Relaxed structures from a DFT study of B on N's site in BN (F-43m)

They can include metastable forms and reference structures, such as a clean host or a free molecule. Learned potentials proposed many of the starting structures, and made any amorphous part.

A periodic cell (B129N127), relaxed in HSE06:
256
Lattice="-7.1926 7.1926 7.1926 7.1926 -7.1926 7.1926 7.1926 7.1926 -7.1926" pbc="T T T"
N 6.292 8.091 -6.294
B 7.198 5.401 -5.387
B 5.395 7.191 -5.395
N 4.495 4.496 -4.494
N 8.097 4.498 -4.489
N 6.293 6.298 -4.491
N 4.494 8.092 -4.494
B 5.395 5.394 -3.597
B 3.601 7.19 -3.599
N 4.495 2.698 -2.698
N 8.091 2.697 -2.697
N 2.696 4.496 -2.697
N 6.292 4.495 -2.698
N 4.494 6.294 -2.697
N 8.09 6.293 -2.697
N 2.696 8.092 -2.697
B 3.597 1.799 -1.8
B 7.191 1.799 -1.799
B 10.789 1.797 -1.797
B 5.394 3.597 -1.801
B 8.989 3.595 -1.798
B 3.598 5.393 -1.8
B 7.191 5.394 -1.8
B 1.814 7.177 -1.806
B 5.395 7.194 -1.798
B 3.6 8.995 -1.794
B 1.807 10.805 -1.781
N 0.899 0.899 -0.899
N 4.499 0.903 -0.899
N 8.09 0.901 -0.899
N 11.688 0.898 -0.898
N 2.696 2.698 -0.9
N 6.292 2.698 -0.9
N 9.888 2.696 -0.898
N 4.493 4.497 -0.901
N 8.087 4.492 -0.899
N 2.695 6.295 -0.899
N 6.292 6.294 -0.9
N 4.495 8.094 -0.899
N 2.701 9.893 -0.895
N 0.942 11.723 -0.894
B 3.602 0.007 -0.001
B 7.192 0.001 -0.001
B 1.796 1.798 -0.001
B 5.394 1.801 -0.002
B 8.989 1.798 -0.001
B 12.586 1.796 0.001
B 3.593 3.597 -0.002
B 7.189 3.597 -0.002
B 10.786 3.594 0.001
B 1.794 5.393 0.001
B 5.393 5.397 -0.002
B 8.984 5.388 -0.001
B -0.017 7.183 0.017
B 3.598 7.196 0.001
B 1.807 9.008 0.017
B 0.095 10.82 0.032
N 0.904 -0.893 0.902
N 4.5 -0.896 0.901
N 8.091 -0.898 0.9
N 11.687 -0.898 0.899
N 2.698 0.901 0.898
N 6.293 0.901 0.899
N 9.889 0.899 0.9
N 0.894 2.697 0.896
N 4.493 2.699 0.896
N 8.089 2.697 0.899
N 11.686 2.695 0.901
N -0.902 4.492 0.901
N 2.693 4.497 0.894
N 6.291 4.497 0.896
N 9.886 4.491 0.901
N 0.899 6.291 0.899
N 4.493 6.297 0.894
N 8.089 6.292 0.898
N -0.905 8.048 0.934
N 2.699 8.092 0.899
N 0.942 9.895 0.934
N -0.897 11.704 0.916
B 3.601 -1.795 1.801
B 1.799 0.002 1.799
B 5.393 0.003 1.797
B 8.993 -0.003 1.793
B -0.002 1.797 1.798
B 3.592 1.8 1.794
B 7.188 1.802 1.794
B 10.79 1.796 1.797
B -1.8 3.594 1.801
B 1.791 3.595 1.792
B 5.388 3.602 1.792
B 8.987 3.597 1.797
B -0.003 5.39 1.803
B 3.593 5.397 1.793
B 7.19 5.399 1.794
B -1.799 7.173 1.816
B 1.797 7.193 1.8
B 5.395 7.199 1.792
B 0.002 8.988 1.798
B 3.6 8.993 1.803
B -1.796 10.786 1.796
B 1.818 10.789 1.816
N 4.5 -2.696 2.701
N 8.091 -2.697 2.698
N 2.699 -0.898 2.699
N 6.294 -0.897 2.699
N 9.889 -0.899 2.697
N 0.897 0.9 2.697
N 4.495 0.899 2.695
N 8.091 0.9 2.698
N -0.9 2.696 2.698
N 2.684 2.698 2.683
N 6.29 2.701 2.693
N 9.888 2.697 2.699
N -2.699 4.491 2.701
N 0.896 4.494 2.696
N 4.488 4.502 2.685
N 8.091 4.495 2.695
N -0.901 6.28 2.711
N 2.695 6.295 2.695
N 6.292 6.307 2.683
N -2.7 8.086 2.703
N 0.901 8.089 2.702
N 4.496 8.094 2.696
N -0.898 9.888 2.695
N 2.711 9.891 2.711
B 3.602 -3.597 3.603
B 7.192 -3.597 3.598
B 1.799 -1.798 3.599
B 5.393 -1.8 3.6
B 8.993 -1.803 3.593
B -0.001 0.001 3.598
B 3.594 0.001 3.597
B 7.2 -0.016 3.58
B -1.798 1.798 3.598
B 1.795 1.798 3.594
B 5.377 1.815 3.587
B 9.006 1.791 3.58
B -3.595 3.597 3.6
B 0 3.595 3.598
B 3.578 3.596 3.577
B 7.175 3.613 3.587
B -1.798 5.388 3.603
B 1.795 5.395 3.595
B 5.394 5.412 3.577
B -3.598 7.191 3.599
B 0 7.19 3.599
B 3.595 7.195 3.595
B -1.798 8.989 3.594
B 1.8 8.99 3.599
B -3.596 10.788 3.595
B 0.001 10.788 3.594
N 4.499 -4.496 4.5
N 8.09 -4.495 4.497
N 2.698 -2.699 4.498
N 6.293 -2.697 4.498
N 4.495 -0.901 4.495
N 8.091 -0.899 4.496
N -0.9 0.901 4.497
N 2.693 0.897 4.493
N 6.286 0.912 4.508
N -2.698 2.697 4.498
N 0.898 2.697 4.495
N 4.46 2.702 4.452
N 8.078 2.704 4.508
N -4.494 4.495 4.495
N -0.899 4.492 4.5
N 2.691 4.498 4.49
N 6.288 4.53 4.452
N -2.696 6.292 4.498
N 0.898 6.293 4.497
N 4.492 6.299 4.49
N -4.496 8.093 4.496
N -0.899 8.091 4.496
N 2.697 8.092 4.497
B 7.321 1.669 5.266
B 5.363 3.628 5.3
B 7.191 -5.396 5.395
B 5.394 -3.599 5.398
B 8.989 -3.597 5.395
B 3.592 -1.802 5.397
B 7.188 -1.802 5.399
B 1.795 -0.003 5.394
B 5.377 -0.01 5.412
B 0.001 1.799 5.395
B 3.597 1.795 5.392
B -1.796 3.597 5.398
B 1.8 3.596 5.393
B -3.593 5.399 5.397
B 0.001 5.394 5.396
B 3.589 5.401 5.389
B 7.195 5.394 5.392
B -5.392 7.195 5.394
B -1.797 7.194 5.394
B 1.796 7.194 5.395
B 5.394 7.19 5.393
N 6.292 -4.497 6.295
N 4.493 -2.7 6.296
N 8.089 -2.697 6.293
N 2.684 -0.913 6.295
N 6.29 -0.904 6.297
N 0.898 0.899 6.293
N 4.46 0.855 6.299
N 8.078 0.912 6.301
N -0.898 2.698 6.295
N 2.699 2.695 6.292
N -2.695 4.497 6.296
N 0.9 4.495 6.294
N 4.478 4.512 6.291
N -4.482 6.307 6.295
N -0.898 6.294 6.295
N 2.692 6.298 6.293
N 6.295 6.292 6.292
B 6.151 2.839 6.436
B 7.189 -3.599 7.193
B 5.388 -1.804 7.199
B 0 0.001 7.191
B 3.578 -0.02 7.193
B 5.363 1.703 7.224
B -1.796 1.801 7.193
B 1.8 1.797 7.192
B -3.591 3.602 7.199
B 0.002 3.597 7.193
B 3.598 3.593 7.19
B -5.375 5.412 7.193
B -1.796 5.397 7.194
B 1.799 5.394 7.192
B 5.397 5.392 7.19
B -7.192 7.19 7.192
B 3.596 7.191 7.192
N 4.488 -0.911 8.098
N -0.899 0.903 8.088
N 2.691 0.893 8.094
N -2.695 2.699 8.094
N 0.9 2.698 8.092
N 4.478 2.695 8.108
N -4.484 4.502 8.098
N -0.898 4.497 8.093
N 2.696 4.496 8.092
B 3.593 -1.803 8.994
B 1.795 -0.001 8.992
B 0.001 1.799 8.99
B 3.589 1.793 8.998
B -1.796 3.597 8.993
B 1.799 3.595 8.991
B 0.002 5.393 8.989
B 3.598 5.392 8.988
N 2.695 -0.901 9.892
N 0.898 0.901 9.89
N -0.898 2.698 9.891
N 2.692 2.697 9.895
B 1.797 -1.796 10.79
B 0 0.003 10.786
B -1.797 1.798 10.79
B 1.796 1.798 10.791
N 0.901 -0.895 11.686
N -0.899 0.899 11.688

A periodic cell (B129N127, net moment 2 μB), relaxed in HSE06:
256
Lattice="-7.1926 7.1926 7.1926 7.1926 -7.1926 7.1926 7.1926 7.1926 -7.1926" pbc="T T T"
B 7.196 5.407 -5.386
B 5.395 7.195 -5.393
N 8.095 4.499 -4.493
N 6.294 6.301 -4.49
N 4.496 8.092 -4.495
B 5.395 5.394 -3.598
B 3.599 7.191 -3.598
N 2.698 4.494 -2.698
N 6.292 4.494 -2.699
N 9.889 4.493 -2.697
N 4.496 6.292 -2.698
N 8.089 6.293 -2.697
N 2.7 8.09 -2.698
B 3.598 1.8 -1.799
B 7.191 1.799 -1.8
B 10.788 1.798 -1.798
B 1.798 3.596 -1.798
B 5.395 3.596 -1.8
B 8.988 3.594 -1.799
B 3.599 5.391 -1.799
B 7.19 5.392 -1.799
B 1.811 7.179 -1.801
B 5.394 7.192 -1.798
B 3.598 8.992 -1.797
B 1.807 10.799 -1.794
N 0.901 0.902 -0.898
N 4.5 0.904 -0.899
N 8.09 0.901 -0.9
N 11.687 0.9 -0.899
N 2.698 2.698 -0.899
N 6.293 2.697 -0.9
N 9.888 2.696 -0.899
N 0.899 4.495 -0.899
N 4.496 4.494 -0.9
N 8.086 4.49 -0.899
N 2.702 6.289 -0.899
N 6.292 6.292 -0.899
N 0.911 8.079 -0.896
N 4.495 8.092 -0.899
N 2.7 9.893 -0.899
N 0.945 11.735 -0.898
B 0.003 0.004 0.002
B 3.604 0.008 0
B 7.192 0.001 0
B 10.788 0.002 0
B 1.799 1.8 0
B 5.396 1.8 -0.001
B 8.989 1.798 0
B -0.001 3.596 0
B 3.597 3.596 0
B 7.19 3.594 -0.001
B 10.787 3.595 0
B 1.798 5.393 0
B 5.394 5.394 0
B 8.982 5.386 0
B 3.598 7.193 0
B 7.19 7.191 0
B 1.803 8.998 0.005
B 0.079 10.869 0.015
N 0.906 -0.889 0.902
N 4.499 -0.896 0.9
N 8.091 -0.899 0.899
N 11.687 -0.896 0.899
N -0.899 0.901 0.9
N 2.7 0.903 0.9
N 6.294 0.9 0.9
N 9.889 0.899 0.899
N 0.898 2.698 0.899
N 4.496 2.698 0.9
N 8.09 2.696 0.9
N -0.9 4.494 0.9
N 2.697 4.495 0.899
N 6.292 4.494 0.9
N 9.886 4.491 0.9
N 0.899 6.291 0.899
N 4.495 6.294 0.899
N 8.087 6.29 0.9
N -0.907 8.066 0.913
N 2.7 8.091 0.899
N 0.925 9.897 0.913
N -0.892 11.714 0.913
B 3.6 -1.796 1.8
B 1.8 0.005 1.8
B 5.395 0.001 1.798
B 8.992 -0.002 1.796
B -0.001 1.799 1.799
B 3.596 1.799 1.798
B 7.193 1.798 1.798
B 10.791 1.798 1.796
B -1.799 3.596 1.799
B 1.795 3.597 1.796
B 5.393 3.597 1.798
B 8.99 3.595 1.798
B -0.002 5.393 1.799
B 3.594 5.396 1.796
B 7.191 5.394 1.798
B -1.802 7.18 1.807
B 1.796 7.194 1.797
B 5.394 7.195 1.796
B -0.003 8.993 1.789
B 3.598 8.992 1.799
B 1.81 10.793 1.807
N 4.497 -2.698 2.698
N 8.091 -2.698 2.697
N 2.698 -0.897 2.698
N 6.294 -0.904 2.694
N 9.89 -0.9 2.697
N 0.898 0.902 2.698
N 4.496 0.9 2.699
N 8.093 0.897 2.696
N -0.9 2.697 2.698
N 2.692 2.698 2.694
N 6.293 2.697 2.699
N 9.894 2.697 2.694
N -2.697 4.493 2.698
N 0.898 4.495 2.697
N 4.493 4.497 2.696
N 8.09 4.495 2.699
N -0.9 6.286 2.703
N 2.696 6.294 2.697
N 6.292 6.298 2.694
N -2.701 8.088 2.7
N 0.898 8.092 2.695
N 4.495 8.093 2.697
N -0.9 9.89 2.691
N 2.704 9.891 2.703
B 3.599 -3.597 3.599
B 7.192 -3.597 3.597
B 1.798 -1.798 3.597
B 5.393 -1.801 3.596
B 8.992 -1.802 3.595
B -0.001 0.003 3.599
B 3.595 -0.001 3.597
B 7.195 -0.014 3.586
B -1.798 1.799 3.597
B 1.794 1.797 3.597
B 5.395 1.799 3.595
B 9.004 1.795 3.586
B -3.594 3.597 3.596
B -0.001 3.596 3.597
B 3.582 3.599 3.586
B 7.191 3.596 3.595
B -1.798 5.392 3.599
B 1.794 5.396 3.595
B 5.391 5.408 3.586
B -3.597 7.192 3.597
B -0.001 7.193 3.595
B 3.594 7.196 3.595
B -1.799 8.991 3.592
B 1.797 8.991 3.595
B 0 10.789 3.592
N 4.496 -4.496 4.497
N 8.09 -4.495 4.497
N 6.293 -2.698 4.496
N 4.492 -0.905 4.494
N 8.093 -0.903 4.494
N -0.9 0.901 4.497
N 2.691 0.897 4.494
N 6.292 0.886 4.487
N -2.697 2.697 4.496
N 0.897 2.697 4.496
N 4.482 2.697 4.488
N 8.104 2.698 4.488
N -4.49 4.498 4.494
N -0.899 4.494 4.497
N 2.693 4.498 4.495
N 6.294 4.508 4.488
N -2.695 6.294 4.496
N 0.898 6.295 4.495
N 4.493 6.297 4.495
N -4.495 8.094 4.496
N -0.899 8.093 4.493
N 2.696 8.093 4.495
N -2.697 9.89 4.493
N 0.898 9.889 4.493
B 7.269 1.721 5.325
B 5.317 3.673 5.325
B 7.192 -5.393 5.396
B 5.394 -3.597 5.396
B 3.591 -1.804 5.395
B 7.191 -1.8 5.396
B 1.792 -0.005 5.395
B 5.384 -0.01 5.399
B -0.002 1.798 5.396
B 3.586 1.788 5.399
B -1.798 3.597 5.396
B 1.795 3.595 5.396
B -3.591 5.399 5.395
B -0.001 5.395 5.395
B 3.582 5.408 5.392
B 7.202 5.404 5.399
B -5.39 7.198 5.395
B -1.797 7.195 5.393
B 1.794 7.196 5.394
B 5.395 7.195 5.396
N 6.293 -4.495 6.294
N 4.493 -2.7 6.294
N 2.68 -0.915 6.294
N 6.29 -0.903 6.294
N 0.896 0.897 6.294
N 4.448 0.853 6.294
N -0.9 2.697 6.294
N 2.693 2.695 6.294
N -2.695 4.497 6.294
N 0.898 4.495 6.294
N 4.482 4.508 6.297
N -4.48 6.31 6.294
N -0.899 6.295 6.293
N 2.692 6.299 6.294
N 6.296 6.297 6.294
B 6.293 2.697 6.38
B 5.395 -5.394 7.193
B 5.39 -1.802 7.195
B 3.572 -0.024 7.192
B 7.185 -0.006 7.197
B 5.314 1.718 7.208
B -1.798 1.799 7.193
B 1.794 1.794 7.195
B -3.593 3.6 7.195
B -0.001 3.596 7.193
B 3.59 3.59 7.197
B -5.371 5.419 7.192
B -1.797 5.396 7.193
B 1.796 5.394 7.193
B 5.401 5.4 7.197
N 4.495 -4.496 8.091
N 4.488 -0.909 8.095
N -0.9 0.9 8.091
N 2.687 0.892 8.095
N -2.696 2.698 8.092
N 0.897 2.697 8.092
N 4.469 2.69 8.106
N -4.486 4.503 8.095
N -0.899 4.495 8.091
N 2.694 4.496 8.092
B 3.593 -1.803 8.993
B 1.793 -0.003 8.993
B -0.001 1.798 8.991
B 3.583 1.795 8.999
B -1.798 3.596 8.991
B 1.796 3.595 8.992
B 5.396 3.594 8.982
B 0 5.392 8.989
B 3.597 5.393 8.99
N 2.695 -0.901 9.891
N 0.896 0.9 9.891
N -0.9 2.697 9.891
N 2.689 2.696 9.896
N 4.495 4.495 9.888
B 1.799 -1.797 10.79
B 0 0.003 10.789
B -1.798 1.799 10.79
B 1.795 1.799 10.792
B 3.596 3.596 10.787
N 0.901 -0.893 11.686
N -0.9 0.9 11.689

A periodic cell (B129N127, charge -1, net moment 1 μB), relaxed in HSE06:
256
Lattice="-7.1926 7.1926 7.1926 7.1926 -7.1926 7.1926 7.1926 7.1926 -7.1926" pbc="T T T"
B 7.189 5.398 -5.39
N 4.493 4.497 -4.492
N 8.095 4.497 -4.489
N 6.292 6.301 -4.488
N 4.494 8.093 -4.494
B 5.392 5.395 -3.597
B 8.989 5.393 -3.597
B 3.595 7.194 -3.595
B 7.19 7.194 -3.595
N 4.495 2.698 -2.698
N 8.091 2.696 -2.697
N 2.696 4.496 -2.695
N 6.292 4.495 -2.698
N 9.889 4.493 -2.696
N 4.494 6.295 -2.695
N 8.089 6.293 -2.697
N 2.697 8.093 -2.696
B 3.597 1.8 -1.8
B 7.192 1.798 -1.799
B 10.79 1.796 -1.796
B 1.796 3.597 -1.797
B 5.394 3.596 -1.8
B 8.989 3.594 -1.799
B 3.596 5.394 -1.797
B 7.19 5.393 -1.8
B 1.802 7.188 -1.793
B 5.393 7.194 -1.797
B 3.593 8.994 -1.795
B 1.796 10.799 -1.791
N 0.899 0.899 -0.9
N 4.499 0.903 -0.9
N 8.089 0.901 -0.898
N 11.688 0.898 -0.898
N 2.696 2.698 -0.9
N 6.293 2.698 -0.899
N 9.889 2.696 -0.898
N 0.897 4.495 -0.898
N 4.495 4.495 -0.899
N 8.087 4.492 -0.9
N 2.7 6.29 -0.898
N 6.293 6.294 -0.9
N 0.908 8.083 -0.893
N 4.495 8.093 -0.898
N 2.699 9.892 -0.897
N 0.939 11.723 -0.896
B 3.6 0.004 -0.002
B 7.192 0.001 0.001
B 10.788 -0.002 0.002
B 1.796 1.797 -0.002
B 5.394 1.8 0
B 8.989 1.799 0.001
B 12.587 1.796 0
B 3.595 3.596 0
B 7.19 3.596 0
B 1.797 5.394 0.002
B 5.394 5.395 0
B 8.986 5.39 -0.002
B -0.007 7.194 0.01
B 3.596 7.193 0.002
B 1.796 8.997 0.01
B 0.063 10.811 0.023
N 0.902 -0.893 0.901
N 4.497 -0.898 0.898
N 8.09 -0.898 0.9
N 11.686 -0.897 0.901
N 2.697 0.9 0.897
N 6.293 0.9 0.899
N 9.888 0.901 0.9
N 13.485 0.898 0.899
N 0.895 2.696 0.896
N 4.494 2.697 0.897
N 8.09 2.698 0.899
N -0.9 4.493 0.9
N 2.695 4.494 0.897
N 6.293 4.496 0.897
N 9.888 4.493 0.898
N 0.901 6.288 0.902
N 4.496 6.295 0.897
N 8.09 6.293 0.897
N -0.902 8.051 0.934
N 2.702 8.089 0.902
N 0.939 9.892 0.934
N -0.894 11.709 0.921
B 3.597 -1.798 1.798
B 7.191 -1.799 1.798
B 10.789 -1.799 1.798
B 1.796 -0.001 1.797
B 5.392 0 1.798
B 8.989 0.001 1.8
B 12.585 -0.001 1.799
B -0.002 1.796 1.797
B 3.593 1.797 1.796
B 7.189 1.801 1.801
B 10.789 1.799 1.798
B -1.798 3.596 1.799
B 1.793 3.594 1.794
B 5.392 3.598 1.799
B 8.99 3.598 1.798
B 0 5.392 1.802
B 3.596 5.394 1.797
B 7.193 5.398 1.796
B -1.794 7.179 1.81
B 1.799 7.192 1.801
B 5.396 7.197 1.794
B 0.002 8.988 1.792
B 3.598 8.99 1.802
B 1.811 10.784 1.81
N 4.497 -2.698 2.699
N 8.09 -2.696 2.699
N 2.696 -0.9 2.697
N 6.292 -0.903 2.694
N 9.888 -0.897 2.699
N 0.896 0.899 2.697
N 4.492 0.896 2.692
N 8.09 0.9 2.697
N -0.9 2.696 2.698
N 2.684 2.696 2.684
N 6.291 2.699 2.695
N 9.893 2.698 2.694
N -2.697 4.493 2.699
N 0.898 4.493 2.697
N 4.491 4.499 2.688
N 8.094 4.498 2.692
N -0.899 6.28 2.71
N 2.698 6.293 2.698
N 6.294 6.306 2.684
N -2.699 8.088 2.703
N 0.903 8.087 2.703
N 4.498 8.093 2.697
N -0.898 9.888 2.696
N 2.71 9.889 2.71
B 3.6 -3.599 3.601
B 7.192 -3.595 3.598
B 10.788 -3.595 3.595
B 5.392 -1.799 3.597
B 8.989 -1.797 3.598
B 3.594 -0.001 3.596
B 7.187 -0.004 3.592
B -1.8 1.799 3.598
B 1.796 1.796 3.594
B 5.384 1.805 3.598
B 8.995 1.803 3.592
B -3.596 3.598 3.597
B 0.001 3.594 3.598
B 3.584 3.591 3.583
B 7.186 3.606 3.598
B -1.796 5.39 3.601
B 1.798 5.393 3.598
B 5.399 5.406 3.583
B -3.595 7.194 3.596
B 0.002 7.19 3.598
B 3.597 7.192 3.598
B -1.797 8.991 3.592
B 1.8 8.989 3.598
B -0.001 10.787 3.592
N 4.499 -4.496 4.5
N 8.089 -4.495 4.498
N 6.293 -2.697 4.497
N 4.492 -0.905 4.493
N 8.09 -0.9 4.497
N -0.9 0.901 4.498
N 2.691 0.895 4.492
N 6.288 0.89 4.486
N -2.698 2.698 4.497
N 0.898 2.696 4.496
N 4.46 2.7 4.455
N 8.101 2.703 4.486
N -4.491 4.498 4.493
N -0.899 4.492 4.5
N 2.691 4.497 4.492
N 6.291 4.53 4.455
N -2.695 6.293 4.497
N 0.899 6.293 4.498
N 4.493 6.299 4.492
N -4.495 8.094 4.496
N -0.898 8.091 4.496
N 2.698 8.092 4.498
B 7.238 1.752 5.348
B 5.372 3.618 5.331
B 7.192 -5.396 5.395
B 5.394 -3.597 5.397
B 3.593 -1.801 5.394
B 7.189 -1.796 5.398
B 1.796 -0.003 5.393
B 5.384 0.001 5.401
B 0.001 1.799 5.395
B 3.603 1.796 5.392
B -1.798 3.596 5.397
B 1.803 3.595 5.395
B -3.594 5.398 5.394
B 0.002 5.393 5.397
B 3.592 5.398 5.398
B 7.195 5.388 5.392
B -5.392 7.194 5.393
B -1.797 7.194 5.394
B 1.797 7.194 5.397
B 5.395 7.188 5.395
N 6.293 -4.496 6.294
N 4.494 -2.699 6.294
N 2.684 -0.912 6.293
N 6.291 -0.901 6.296
N 0.898 0.899 6.293
N 4.46 0.859 6.296
N -0.899 2.698 6.294
N 2.698 2.696 6.292
B 6.241 2.749 6.346
N -2.696 4.496 6.294
N 0.899 4.495 6.295
N 4.474 4.516 6.289
N -4.483 6.306 6.293
N -0.899 6.294 6.294
N 2.69 6.301 6.295
N 6.295 6.292 6.292
B 3.595 -3.597 7.193
B 7.19 -3.597 7.193
B 5.392 -1.798 7.195
B 0.001 0.001 7.191
B 3.584 -0.013 7.188
B 5.372 1.735 7.216
B -1.798 1.8 7.193
B 1.803 1.798 7.191
B -3.598 3.598 7.195
B 0.002 3.596 7.193
B 3.607 3.593 7.19
B -5.382 5.406 7.188
B -1.798 5.395 7.193
B 1.799 5.395 7.195
B 5.397 5.383 7.19
B 7.192 7.188 7.191
N 4.495 -4.496 8.091
N 4.491 -0.909 8.096
N -0.899 0.903 8.088
N 2.691 0.895 8.094
N -2.696 2.697 8.093
N 0.899 2.698 8.092
N 4.473 2.692 8.114
N -4.487 4.499 8.096
N -0.899 4.495 8.091
N 2.694 4.497 8.094
B 3.596 -1.8 8.991
B 1.798 0.001 8.99
B 0.002 1.8 8.99
B 3.592 1.801 8.995
B -1.798 3.596 8.991
B 1.799 3.598 8.992
B 5.397 3.593 8.98
N 2.698 -0.899 9.889
N 0.899 0.902 9.889
N -0.899 2.698 9.891
N 2.689 2.698 9.898
B 1.799 -1.796 10.788
B 0.002 0.002 10.787
B -1.797 1.797 10.79
B 1.796 1.8 10.79
N 0.903 -0.893 11.684
N -0.898 0.899 11.688
